Relaxed structures from a DFT study of these cases:
- bis(acetylacetonato)dicarbonylruthenium adsorbed on AlN(0001), with NH2 on three in four of the top Al atoms and NH3 on the rest
- the reaction Ru(acac)2(CO)2 → Ru(acac)2(CO)* + CO (Ru(acac)2(CO)2 = bis(acetylacetonato)dicarbonylruthenium) on AlN(0001), with NH2 on three in four of the top Al atoms and NH3 on the rest
- the reaction N-H* + Ru(acac)2(CO)2 → N-Ru(acac)(CO)2* + Hacac (Ru(acac)2(CO)2 = bis(acetylacetonato)dicarbonylruthenium) on AlN(0001), with NH2 on three in four of the top Al atoms and NH3 on the rest

They can include metastable forms and reference structures, such as a clean host or a free molecule. Learned potentials proposed many of the starting structures, and made any amorphous part.

A slab (Al48C12H50N60O6Ru), relaxed in r2SCAN+rVV10 with the first 57 atoms held:
177
Lattice="10.7517 0 0 -5.3759 9.3113 0 0 0 35" pbc="T T F"
H 1.787 0.009 6
H -0.886 1.552 6
H 1.786 3.095 6
H 7.163 3.113 6
H 4.49 4.656 6
H 1.787 6.216 6
H 7.163 6.199 6
H -0.885 7.759 6
H 1.787 9.303 6
N 7.169 0.002 7.022
N 4.48 1.552 7.023
N 9.854 1.552 7.022
N 1.793 3.106 7.022
N 7.169 3.103 7.022
N -0.896 4.656 7.023
N 4.478 4.656 7.022
N -3.583 6.209 7.023
N 1.793 6.206 7.022
N -0.897 7.76 7.023
N 4.48 7.759 7.023
N -3.583 9.31 7.023
Al 3.621 0.063 7.587
Al 0.896 1.552 7.617
Al 6.199 1.552 7.587
Al 3.62 3.04 7.587
Al -1.755 3.167 7.587
Al 0.823 4.656 7.587
Al 6.272 4.656 7.617
Al -1.755 6.144 7.587
Al 3.62 6.271 7.587
Al 0.896 7.76 7.617
Al 6.199 7.759 7.587
Al 3.621 9.248 7.587
N 3.584 0 9.482
N 8.96 0 9.482
N 0.896 1.552 9.482
N 6.272 1.552 9.482
N -1.792 3.104 9.482
N 3.584 3.104 9.482
N 0.896 4.656 9.482
N 6.272 4.656 9.482
N -1.792 6.208 9.482
N 3.584 6.208 9.482
N -4.48 7.759 9.482
N 0.896 7.759 9.482
Al 1.792 0 10.07
Al 7.168 0 10.07
Al -0.896 1.552 10.07
Al 4.48 1.552 10.07
Al 1.792 3.104 10.07
Al 7.168 3.104 10.07
Al -0.896 4.656 10.07
Al 4.48 4.656 10.07
Al -3.584 6.208 10.07
Al 1.792 6.208 10.07
Al -0.896 7.759 10.07
Al 4.48 7.759 10.07
N 1.796 0.009 11.949
N -0.89 1.555 11.946
N 1.787 3.102 11.95
N 7.169 3.108 11.947
N 4.479 4.651 11.945
N -3.582 6.204 11.947
N 4.475 1.549 11.958
N -0.895 4.658 11.962
N 1.788 6.216 11.955
N -0.893 7.758 11.952
N 4.485 7.756 11.952
N 1.785 9.304 11.954
Al 8.963 0.005 12.544
Al 0.897 1.553 12.587
Al 6.272 1.558 12.554
Al 3.575 3.106 12.568
Al 8.961 3.099 12.565
Al 0.904 4.657 12.569
Al 6.267 4.657 12.57
Al -1.795 6.213 12.569
Al 3.583 6.199 12.558
Al -4.465 7.764 12.554
Al 0.886 7.757 12.593
Al -1.792 9.302 12.572
N 6.272 1.564 14.429
N 3.569 3.097 14.449
N 6.259 4.657 14.436
N 3.587 6.201 14.438
N -4.458 7.771 14.426
N 3.591 9.31 14.413
N 0.895 1.552 14.463
N -1.786 3.102 14.453
N 0.907 4.67 14.451
N -1.795 6.216 14.459
N 0.873 7.764 14.493
N -1.78 9.293 14.464
Al 4.496 7.76 14.936
Al 7.18 0.015 15.026
Al 4.485 1.552 14.977
Al -0.892 4.66 14.976
Al 1.798 0.01 15.091
Al 9.857 1.541 15.092
Al 1.775 3.107 15.099
Al 7.17 3.12 15.061
Al 4.48 4.644 15.083
Al 1.805 6.222 15.084
Al 7.147 6.201 15.072
Al -0.917 7.752 15.114
N 1.903 0.164 16.927
N 7.222 0.19 16.861
N -0.83 1.442 16.948
N 4.415 1.536 16.911
N 7.165 3.064 16.901
N 1.656 3.166 16.929
N 4.446 4.47 16.924
N -0.819 4.8 16.909
N 6.942 6.196 16.89
N 1.76 6.262 16.929
O -1.163 7.656 16.913
N 4.565 7.772 16.858
H 7.206 1.204 17.07
H 0.032 5.356 17.126
H 5.413 7.214 17.126
H 3.485 1.118 17.153
H 4.468 2.513 17.23
H 3.729 7.334 17.24
H 4.649 8.75 17.181
H -0.075 2.03 17.3
H 6.314 3.449 17.302
H 3.553 4.191 17.313
H -1.622 5.269 17.33
H 2.678 9.145 17.312
H 1.046 0.459 17.378
H 5.141 1.009 17.385
H 7.932 3.461 17.42
H -0.678 3.901 17.364
H 6.94 5.319 17.388
H 9.081 1.68 17.458
H 1.933 2.397 17.521
H 1.556 4.009 17.472
H 4.908 5.132 17.532
H 2.458 5.773 17.469
H -3.311 6.844 17.48
H 1.389 7.021 17.484
H -3.11 8.72 17.489
H 0.845 8.828 17.779
C -0.947 7.745 18.214
N 0.178 8.375 18.519
H 7.293 2.696 19.358
O -2.472 5.047 19.403
H 4.845 9.09 19.394
O -3.886 7.61 19.544
H 0.44 8.388 19.492
H 4.024 7.532 19.557
C -1.858 4.04 19.892
H 2.381 5.276 19.912
Ru -1.916 7.037 19.908
H 8.698 1.896 20.118
C 8.079 2.794 20.105
C 4.664 8.255 20.072
C -0.508 4.019 20.263
C 0.322 5.136 20.437
O -0.03 6.356 20.379
H -0.084 3.057 20.519
C 5.971 7.603 20.455
C -1.661 8.7 20.578
C 1.778 4.923 20.754
H 2.018 3.878 20.938
O 3.835 0.459 21.006
H 4.124 8.602 20.952
H 7.597 2.883 21.084
H 2.059 5.525 21.62
C 6.054 7.056 21.738
O -2.468 6.242 21.788
C -3.605 6.389 22.316
H 5.165 7.142 22.348
H 7.305 4.753 23.671
C 6.996 5.8 23.693
H 5.979 5.872 24.072
H -3.078 6.317 24.376

A slab (Al48H36N60), relaxed in r2SCAN+rVV10 with the first 57 atoms held:
144
Lattice="10.7517 0 0 -5.3759 9.3113 0 0 0 35" pbc="T T F"
H 1.787 0.009 6
H -0.886 1.552 6
H 1.786 3.095 6
H 7.163 3.113 6
H 4.49 4.656 6
H 1.787 6.216 6
H 7.163 6.199 6
H -0.885 7.759 6
H 1.787 9.303 6
N 7.169 0.002 7.022
N 4.48 1.552 7.023
N 9.854 1.552 7.022
N 1.793 3.106 7.022
N 7.169 3.103 7.022
N -0.896 4.656 7.023
N 4.478 4.656 7.022
N -3.583 6.209 7.023
N 1.793 6.206 7.022
N -0.897 7.76 7.023
N 4.48 7.759 7.023
N -3.583 9.31 7.023
Al 3.621 0.063 7.587
Al 0.896 1.552 7.617
Al 6.199 1.552 7.587
Al 3.62 3.04 7.587
Al -1.755 3.167 7.587
Al 0.823 4.656 7.587
Al 6.272 4.656 7.617
Al -1.755 6.144 7.587
Al 3.62 6.271 7.587
Al 0.896 7.76 7.617
Al 6.199 7.759 7.587
Al 3.621 9.248 7.587
N 3.584 0 9.482
N 8.96 0 9.482
N 0.896 1.552 9.482
N 6.272 1.552 9.482
N -1.792 3.104 9.482
N 3.584 3.104 9.482
N 0.896 4.656 9.482
N 6.272 4.656 9.482
N -1.792 6.208 9.482
N 3.584 6.208 9.482
N -4.48 7.759 9.482
N 0.896 7.759 9.482
Al 1.792 0 10.07
Al 7.168 0 10.07
Al -0.896 1.552 10.07
Al 4.48 1.552 10.07
Al 1.792 3.104 10.07
Al 7.168 3.104 10.07
Al -0.896 4.656 10.07
Al 4.48 4.656 10.07
Al -3.584 6.208 10.07
Al 1.792 6.208 10.07
Al -0.896 7.759 10.07
Al 4.48 7.759 10.07
N 1.789 0.006 11.947
N 1.788 3.1 11.948
N 4.485 4.654 11.948
N 1.791 6.213 11.948
N 7.165 6.202 11.947
N -0.889 7.76 11.947
N 7.165 -0.001 11.954
N -0.894 1.55 11.954
N 4.482 1.553 11.957
N 7.168 3.107 11.954
N -0.896 4.654 11.957
N 4.478 7.76 11.957
Al 8.955 0.003 12.571
Al 0.894 1.553 12.583
Al 6.277 1.554 12.571
Al 3.579 3.108 12.559
Al 8.959 3.099 12.571
Al 0.903 4.658 12.559
Al 6.272 4.654 12.583
Al -1.795 6.212 12.555
Al 3.583 6.201 12.559
Al -4.475 7.759 12.555
Al 0.898 7.76 12.583
Al -1.795 9.307 12.555
N 3.573 3.107 14.438
N 0.905 4.664 14.438
N -1.794 6.214 14.43
N 3.586 6.196 14.438
N -4.473 7.758 14.43
N -1.796 9.306 14.43
N 0.893 1.554 14.462
N 6.271 1.559 14.46
N -1.785 3.1 14.46
N 6.272 4.652 14.462
N 0.899 7.762 14.463
N 3.578 9.307 14.46
Al 4.467 1.55 14.976
Al -0.891 4.668 14.975
Al 4.488 7.749 14.976
Al 7.157 0.002 15.091
Al 9.859 1.541 15.09
Al 1.781 3.106 15.073
Al 7.175 3.112 15.091
Al 4.483 4.645 15.073
Al -3.583 6.21 15.069
Al 1.799 6.216 15.073
Al -0.898 7.759 15.069
Al -3.582 9.309 15.069
N 7.027 0.045 16.938
N 1.824 0.052 16.929
N 9.886 1.407 16.937
N 4.371 1.559 16.912
N 1.676 3.141 16.934
N 7.278 3.203 16.938
N 4.506 4.537 16.934
N -0.836 4.746 16.912
N 7.106 6.209 16.929
N 1.882 6.289 16.934
N -0.868 7.705 16.929
N 4.528 7.66 16.912
H 0.94 0.466 17.228
H 3.483 1.095 17.188
H 4.393 2.545 17.226
H 0.007 4.234 17.226
H 7.192 5.237 17.228
H -0.795 5.747 17.188
H 5.374 7.123 17.187
H 3.663 7.186 17.226
H -0.068 8.264 17.229
H 5.157 1.033 17.298
H 1.638 2.208 17.33
H -1.684 4.326 17.297
H 5.332 4.972 17.33
H 1.091 6.786 17.331
H 4.59 8.604 17.299
H 7.151 0.937 17.395
H 9.052 1.065 17.392
H 7.99 2.648 17.392
H 2.489 3.551 17.38
H 3.743 5.034 17.38
H 1.831 5.379 17.379
H -2.864 6.666 17.384
H -1.654 8.155 17.382
H -3.548 8.458 17.384
H -0.425 2.101 17.525
H 6.456 3.238 17.524
H 2.029 8.624 17.523

A slab (Al48C11H50N60O5Ru), relaxed in r2SCAN+rVV10 with the first 57 atoms held:
175
Lattice="10.7517 0 0 -5.3759 9.3113 0 0 0 35" pbc="T T F"
H 1.787 0.009 6
H -0.886 1.552 6
H 1.786 3.095 6
H 7.163 3.113 6
H 4.49 4.656 6
H 1.787 6.216 6
H 7.163 6.199 6
H -0.885 7.759 6
H 1.787 9.303 6
N 7.169 0.002 7.022
N 4.48 1.552 7.023
N 9.854 1.552 7.022
N 1.793 3.106 7.022
N 7.169 3.103 7.022
N -0.896 4.656 7.023
N 4.478 4.656 7.022
N -3.583 6.209 7.023
N 1.793 6.206 7.022
N -0.897 7.76 7.023
N 4.48 7.759 7.023
N -3.583 9.31 7.023
Al 3.621 0.063 7.587
Al 0.896 1.552 7.617
Al 6.199 1.552 7.587
Al 3.62 3.04 7.587
Al -1.755 3.167 7.587
Al 0.823 4.656 7.587
Al 6.272 4.656 7.617
Al -1.755 6.144 7.587
Al 3.62 6.271 7.587
Al 0.896 7.76 7.617
Al 6.199 7.759 7.587
Al 3.621 9.248 7.587
N 3.584 0 9.482
N 8.96 0 9.482
N 0.896 1.552 9.482
N 6.272 1.552 9.482
N -1.792 3.104 9.482
N 3.584 3.104 9.482
N 0.896 4.656 9.482
N 6.272 4.656 9.482
N -1.792 6.208 9.482
N 3.584 6.208 9.482
N -4.48 7.759 9.482
N 0.896 7.759 9.482
Al 1.792 0 10.07
Al 7.168 0 10.07
Al -0.896 1.552 10.07
Al 4.48 1.552 10.07
Al 1.792 3.104 10.07
Al 7.168 3.104 10.07
Al -0.896 4.656 10.07
Al 4.48 4.656 10.07
Al -3.584 6.208 10.07
Al 1.792 6.208 10.07
Al -0.896 7.759 10.07
Al 4.48 7.759 10.07
N -0.891 1.549 11.949
N 1.787 3.101 11.947
N 7.167 3.108 11.948
N 4.484 4.652 11.948
N 1.793 6.216 11.949
N 7.165 6.204 11.95
N -0.891 7.759 11.947
N 1.797 0.007 11.951
N 4.478 1.55 11.964
N -0.898 4.658 11.958
N 4.481 7.76 11.954
N 1.786 9.307 11.952
Al 8.954 0.003 12.563
Al 0.897 1.552 12.584
Al 6.278 1.555 12.564
Al 3.574 3.108 12.564
Al 8.959 3.096 12.56
Al 0.904 4.659 12.555
Al 6.271 4.654 12.58
Al -1.796 6.218 12.559
Al 3.587 6.201 12.558
Al -4.473 7.766 12.556
Al 0.891 7.759 12.586
Al -1.79 9.299 12.574
N 6.279 1.564 14.445
N -1.786 3.096 14.44
N 3.563 3.106 14.445
N 0.903 4.671 14.43
N -1.798 6.222 14.444
N 3.598 6.198 14.438
N -4.472 7.774 14.429
N 3.571 9.308 14.443
N 0.897 1.552 14.462
N 6.27 4.653 14.458
N 0.885 7.756 14.47
N -1.778 9.285 14.467
Al -0.894 4.663 14.945
Al 4.482 1.554 14.966
Al 4.485 7.761 14.969
Al 1.798 0.004 15.086
Al 7.157 0.006 15.081
Al 9.855 1.54 15.081
Al 1.766 3.113 15.084
Al 7.18 3.113 15.085
Al 4.481 4.644 15.078
Al 1.812 6.216 15.063
Al 7.153 6.215 15.059
Al -0.89 7.733 15.115
N 7.003 0.058 16.914
N 1.854 0.185 16.929
N 9.857 1.393 16.924
N 4.387 1.639 16.877
N 1.556 3.21 16.919
N 7.276 3.238 16.93
N 4.525 4.507 16.929
N -0.967 4.709 16.857
N 7.018 6.257 16.898
N 1.889 6.364 16.885
N 4.573 7.768 16.896
H 4.48 2.634 17.143
H -1.87 4.288 17.134
N -0.859 7.833 17.081
H -0.016 8.438 17.136
H 0.99 0.642 17.214
H 3.461 1.263 17.16
H -0.196 4.148 17.236
H 5.413 7.205 17.158
H -1.621 8.493 17.237
H 4.689 8.742 17.204
H 7.149 5.335 17.303
H -0.923 5.645 17.262
H 3.716 7.379 17.291
H 7.044 0.928 17.422
H 5.09 1.1 17.375
H 9.008 1.107 17.39
H 6.419 3.43 17.436
H 1.727 4.1 17.368
H 3.654 4.372 17.422
H 5.1 5.162 17.446
H 1.069 6.586 17.434
H -3.098 6.86 17.402
H -0.405 2.093 17.465
H 1.847 2.457 17.526
H 7.862 2.615 17.464
H 2.517 5.836 17.468
H 1.998 8.618 17.478
H -3.414 8.744 17.599
O 4.617 0.228 19.362
H -1.3 2.947 19.428
Ru -0.749 7.499 19.394
O -0.955 5.462 19.548
O -2.822 7.718 19.481
H 5.485 8.12 19.543
H 3.463 2.622 19.626
H 5.214 2.737 19.577
C 1.056 7.459 19.564
O 2.196 7.474 19.803
C -3.614 6.815 19.914
C -2.015 4.89 19.958
H 4.998 6.471 20.014
C 4.374 2.402 20.19
C -1.854 3.421 20.24
C 7.483 5.484 20.163
C 5.727 7.266 20.173
C 4.461 0.917 20.421
H 7.943 2.915 20.376
H 6.692 4.837 20.519
H 4.355 2.966 21.12
H -1.257 3.295 21.146
H 5.641 7.592 21.214
O -0.922 7.369 21.41
C 4.355 0.427 21.728
C -1.029 8.401 22.145
H 4.239 1.169 22.506
C -1.185 8.091 23.608
H -2.058 7.451 23.747
H -0.316 7.524 23.948
H -1.291 8.988 24.213

A slab (Al48C11H50N60O5Ru), relaxed in r2SCAN+rVV10 with the first 57 atoms held:
175
Lattice="10.7517 0 0 -5.3759 9.3113 0 0 0 35" pbc="T T F"
H 1.787 0.009 6
H -0.886 1.552 6
H 1.786 3.095 6
H 7.163 3.113 6
H 4.49 4.656 6
H 1.787 6.216 6
H 7.163 6.199 6
H -0.885 7.759 6
H 1.787 9.303 6
N 7.169 0.002 7.022
N 4.48 1.552 7.023
N 9.854 1.552 7.022
N 1.793 3.106 7.022
N 7.169 3.103 7.022
N -0.896 4.656 7.023
N 4.478 4.656 7.022
N -3.583 6.209 7.023
N 1.793 6.206 7.022
N -0.897 7.76 7.023
N 4.48 7.759 7.023
N -3.583 9.31 7.023
Al 3.621 0.063 7.587
Al 0.896 1.552 7.617
Al 6.199 1.552 7.587
Al 3.62 3.04 7.587
Al -1.755 3.167 7.587
Al 0.823 4.656 7.587
Al 6.272 4.656 7.617
Al -1.755 6.144 7.587
Al 3.62 6.271 7.587
Al 0.896 7.76 7.617
Al 6.199 7.759 7.587
Al 3.621 9.248 7.587
N 3.584 0 9.482
N 8.96 0 9.482
N 0.896 1.552 9.482
N 6.272 1.552 9.482
N -1.792 3.104 9.482
N 3.584 3.104 9.482
N 0.896 4.656 9.482
N 6.272 4.656 9.482
N -1.792 6.208 9.482
N 3.584 6.208 9.482
N -4.48 7.759 9.482
N 0.896 7.759 9.482
Al 1.792 0 10.07
Al 7.168 0 10.07
Al -0.896 1.552 10.07
Al 4.48 1.552 10.07
Al 1.792 3.104 10.07
Al 7.168 3.104 10.07
Al -0.896 4.656 10.07
Al 4.48 4.656 10.07
Al -3.584 6.208 10.07
Al 1.792 6.208 10.07
Al -0.896 7.759 10.07
Al 4.48 7.759 10.07
N -0.891 1.549 11.949
N 1.787 3.101 11.946
N 7.167 3.108 11.948
N 4.484 4.652 11.948
N 1.793 6.216 11.95
N 7.165 6.204 11.95
N -0.891 7.759 11.947
N 1.797 0.007 11.95
N 4.478 1.55 11.964
N -0.898 4.658 11.958
N 4.48 7.76 11.954
N 1.786 9.307 11.952
Al 8.954 0.003 12.563
Al 0.897 1.552 12.584
Al 6.278 1.555 12.564
Al 3.574 3.108 12.564
Al 8.959 3.096 12.56
Al 0.904 4.659 12.555
Al 6.271 4.653 12.58
Al -1.796 6.218 12.559
Al 3.587 6.201 12.558
Al -4.473 7.766 12.555
Al 0.891 7.759 12.587
Al -1.79 9.299 12.574
N 6.279 1.564 14.446
N -1.786 3.096 14.44
N 3.563 3.106 14.445
N 0.903 4.671 14.43
N -1.798 6.222 14.444
N 3.598 6.198 14.438
N -4.472 7.774 14.428
N 3.571 9.308 14.444
N 0.896 1.552 14.462
N 6.269 4.653 14.458
N 0.884 7.756 14.47
N -1.778 9.285 14.467
Al -0.894 4.663 14.945
Al 4.482 1.554 14.966
Al 4.485 7.761 14.969
Al 1.797 0.004 15.085
Al 7.157 0.005 15.081
Al 9.855 1.54 15.081
Al 1.766 3.113 15.084
Al 7.18 3.113 15.086
Al 4.481 4.644 15.078
Al 1.812 6.216 15.063
Al 7.153 6.215 15.058
Al -0.891 7.733 15.115
N 7.002 0.06 16.914
N 1.853 0.183 16.928
N 9.857 1.394 16.925
N 4.387 1.639 16.878
N 1.556 3.209 16.919
N 7.277 3.238 16.931
N 4.527 4.507 16.929
N -0.964 4.71 16.857
N 7.019 6.256 16.896
N 1.888 6.366 16.885
N 4.574 7.768 16.896
H 4.479 2.634 17.143
H -1.866 4.289 17.136
N -0.862 7.835 17.082
H -0.019 8.439 17.137
H 0.989 0.642 17.212
H 3.461 1.262 17.162
H -0.192 4.148 17.233
H 5.413 7.205 17.159
H -1.623 8.496 17.235
H 4.689 8.741 17.206
H 7.151 5.333 17.3
H -0.918 5.645 17.263
H 3.716 7.378 17.29
H 7.045 0.933 17.417
H 5.091 1.1 17.374
H 9.009 1.108 17.391
H 6.421 3.426 17.439
H 1.731 4.097 17.369
H 3.657 4.378 17.426
H 5.107 5.161 17.442
H 1.068 6.591 17.433
H -3.093 6.856 17.399
H -0.406 2.095 17.466
H 1.848 2.454 17.524
H 7.869 2.619 17.464
H 2.514 5.836 17.471
H 2 8.623 17.481
H -3.419 8.741 17.597
O 4.612 0.231 19.367
Ru -0.758 7.502 19.396
H -1.243 2.961 19.468
O -0.962 5.464 19.548
O -2.83 7.719 19.476
H 3.483 2.639 19.63
H 5.235 2.731 19.591
C 1.048 7.461 19.565
H 5.506 8.176 19.601
O 2.189 7.477 19.798
H 4.985 6.494 19.878
C -3.624 6.815 19.903
C -2.023 4.892 19.953
C 4.387 2.406 20.198
C -1.863 3.423 20.238
C 7.474 5.485 20.155
C 5.712 7.259 20.151
H 7.932 2.904 20.301
C 4.457 0.919 20.426
H 6.681 4.836 20.505
H 4.37 2.968 21.13
H -1.336 3.3 21.188
H 5.58 7.471 21.216
O -0.937 7.369 21.411
C 4.339 0.427 21.731
C -1.049 8.4 22.146
H 4.221 1.168 22.51
C -1.205 8.088 23.609
H -2.036 7.393 23.742
H -0.305 7.582 23.963
H -1.374 8.98 24.207

A slab (Al48C7H42N60O4Ru), relaxed in r2SCAN+rVV10 with the first 57 atoms held:
162
Lattice="10.7517 0 0 -5.3759 9.3113 0 0 0 35" pbc="T T F"
H 1.787 0.009 6
H -0.886 1.552 6
H 1.786 3.095 6
H 7.163 3.113 6
H 4.49 4.656 6
H 1.787 6.216 6
H 7.163 6.199 6
H -0.885 7.759 6
H 1.787 9.303 6
N 7.169 0.002 7.022
N 4.48 1.552 7.023
N 9.854 1.552 7.022
N 1.793 3.106 7.022
N 7.169 3.103 7.022
N -0.896 4.656 7.023
N 4.478 4.656 7.022
N -3.583 6.209 7.023
N 1.793 6.206 7.022
N -0.897 7.76 7.023
N 4.48 7.759 7.023
N -3.583 9.31 7.023
Al 3.621 0.063 7.587
Al 0.896 1.552 7.617
Al 6.199 1.552 7.587
Al 3.62 3.041 7.587
Al -1.755 3.167 7.587
Al 0.823 4.656 7.587
Al 6.272 4.656 7.617
Al -1.755 6.144 7.587
Al 3.62 6.271 7.587
Al 0.896 7.76 7.617
Al 6.199 7.759 7.587
Al 3.621 9.248 7.587
N 3.584 0 9.482
N 8.96 0 9.482
N 0.896 1.552 9.482
N 6.272 1.552 9.482
N -1.792 3.104 9.482
N 3.584 3.104 9.482
N 0.896 4.656 9.482
N 6.272 4.656 9.482
N -1.792 6.207 9.482
N 3.584 6.207 9.482
N -4.48 7.759 9.482
N 0.896 7.759 9.482
Al 1.792 0 10.07
Al 7.168 0 10.07
Al -0.896 1.552 10.07
Al 4.48 1.552 10.07
Al 1.792 3.104 10.07
Al 7.168 3.104 10.07
Al -0.896 4.656 10.07
Al 4.48 4.656 10.07
Al -3.584 6.207 10.07
Al 1.792 6.207 10.07
Al -0.896 7.759 10.07
Al 4.48 7.759 10.07
N 4.483 1.548 11.947
N 9.852 1.546 11.948
N 1.783 3.106 11.941
N 7.165 3.11 11.945
N -0.891 7.748 11.949
N 1.788 0.004 11.952
N -0.897 4.66 11.96
N 4.48 4.658 11.96
N 1.801 6.214 11.958
N 7.161 6.208 11.951
N 4.484 7.76 11.958
N 1.797 9.304 11.954
Al 3.572 3.098 12.546
Al -1.789 9.301 12.544
Al 6.282 1.55 12.553
Al 0.889 1.56 12.567
Al 8.957 3.097 12.553
Al 0.902 4.663 12.565
Al 6.275 4.657 12.575
Al -1.806 6.21 12.571
Al 3.593 6.218 12.589
Al -4.482 7.761 12.576
Al 0.898 7.76 12.582
Al 3.589 9.304 12.588
N 0.883 1.573 14.432
N 6.287 1.552 14.428
N 3.559 3.076 14.417
N 8.956 3.1 14.427
N 0.897 4.677 14.448
N -1.777 9.292 14.413
N 6.275 4.657 14.455
N -1.83 6.204 14.466
N 3.612 6.219 14.487
N -4.467 7.768 14.466
N 0.892 7.761 14.461
N 3.598 9.296 14.48
Al 1.81 0.039 15.024
Al 4.488 1.536 14.959
Al 4.473 4.614 15.017
Al -0.904 4.651 14.972
Al 7.172 0.002 15.081
Al -0.895 1.557 15.072
Al 1.775 3.11 15.081
Al 7.175 3.099 15.062
Al 1.805 6.227 15.08
Al 7.125 6.212 15.089
Al -0.898 7.749 15.062
Al 4.524 7.764 15.13
N 1.914 0.318 16.816
N 4.528 4.333 16.824
N 7.088 0.003 16.947
N 4.554 1.465 16.884
N -0.833 1.561 16.93
N 1.638 3.237 16.925
N 7.227 3.183 16.926
N -0.958 4.668 16.912
N 1.938 6.34 16.916
N -0.858 7.61 16.919
N 7.021 6.148 17.042
N 4.637 7.931 17.089
H 1.051 0.656 17.227
H 5.375 0.906 17.181
H 3.648 1.068 17.183
H -0.05 2.148 17.22
H 4.649 2.433 17.214
H 6.304 3.499 17.223
H -1.827 4.196 17.216
H -0.92 5.656 17.222
H 1.817 8.335 17.224
H 4.702 8.959 17.217
H -0.147 4.142 17.256
H 3.65 4.111 17.272
H 7.159 5.161 17.29
H 2.703 5.83 17.327
H -0.038 8.066 17.306
H 7.868 0.46 17.405
H 9.124 1.951 17.417
H 7.32 2.29 17.395
H 1.796 4.135 17.358
H 5.002 5.034 17.369
H -2.867 6.578 17.372
H 3.671 7.73 17.351
H -1.627 8.026 17.426
H 2.013 2.497 17.503
H -3.159 8.924 17.466
H 1.153 6.32 17.552
Ru 5.756 6.965 18.692
C 4.305 5.924 19.067
O -3.198 8.133 19.055
H -0.605 9.083 19.384
O 3.47 5.29 19.551
O 6.771 5.561 19.879
H 3.466 0.755 20.043
C -2.326 7.974 19.974
C 5.049 8.059 20
C -1.376 9.122 20.16
H 8.45 3.639 20.534
C -2.933 5.664 20.587
C -2.162 6.821 20.739
O 4.643 8.793 20.784
H -0.881 9.088 21.129
C -2.529 4.399 21.286
H -1.34 6.794 21.44
H 7.384 4.023 21.874
H -1.661 4.539 21.927
